Relaxed structures from a DFT study of the gas-phase abstraction Al(N(CH3)2)3 + OH → Al(CH3NCH2)(N(CH3)2)2 + H2O

They can include metastable forms and fragments. Learned potentials proposed many of the starting structures.

A free molecule (1 Al, 6 C, 17 H and 3 N atoms, doublet), relaxed in ωB97X-D3(BJ):
27
pbc="F F F"
Al -0.048 0.007 0.097
C -1.756 0.299 2.294
H -1.049 -0.343 2.823
H -2.754 0.461 2.713
N -1.558 0.51 0.938
C -2.62 1.236 0.259
H -2.786 2.226 0.722
H -3.577 0.682 0.297
H -2.363 1.397 -0.799
C -1.312 -0.849 -2.307
H -1.652 -0.157 -3.103
H -2.141 -0.97 -1.592
H -1.138 -1.835 -2.783
N -0.122 -0.363 -1.638
C 1.006 -0.227 -2.538
H 1.299 -1.198 -2.987
H 1.883 0.175 -2.008
H 0.778 0.463 -3.374
C 2.579 -0.956 0.604
H 3.49 -0.365 0.382
H 2.845 -1.679 1.4
H 2.327 -1.535 -0.298
N 1.469 -0.112 1.003
C 1.743 0.63 2.22
H 2.619 1.298 2.101
H 1.959 -0.046 3.071
H 0.878 1.251 2.501

The reactants' complex (1 Al, 6 C, 19 H, 3 N and 1 O atoms, doublet), relaxed in ωB97X-D3(BJ):
30
pbc="F F F"
Al -0.145 0.569 0.722
C -0.906 -1.765 2.191
H -1.41 -1.673 3.176
H -1.158 -2.773 1.798
H 0.181 -1.749 2.378
N -1.28 -0.715 1.273
C -2.696 -0.697 0.989
H -3.042 -1.65 0.533
H -2.941 0.112 0.281
H -3.314 -0.537 1.898
C 2.659 0.707 0.035
H 2.847 0.91 -1.04
H 2.503 1.662 0.555
H 3.572 0.228 0.437
N 1.513 -0.15 0.221
C 1.636 -1.434 -0.42
H 0.73 -2.032 -0.251
H 2.505 -1.988 -0.019
H 1.794 -1.335 -1.514
C 0.147 2.197 -1.649
H -0.569 2.682 -2.339
H 0.402 2.907 -0.85
H 1.061 1.972 -2.236
N -0.428 1.001 -1.082
C -0.805 0.016 -2.063
H -1.562 0.428 -2.757
H 0.059 -0.302 -2.681
H -1.227 -0.871 -1.569
O 0.155 2.045 1.575
H -0.28 2.234 2.406
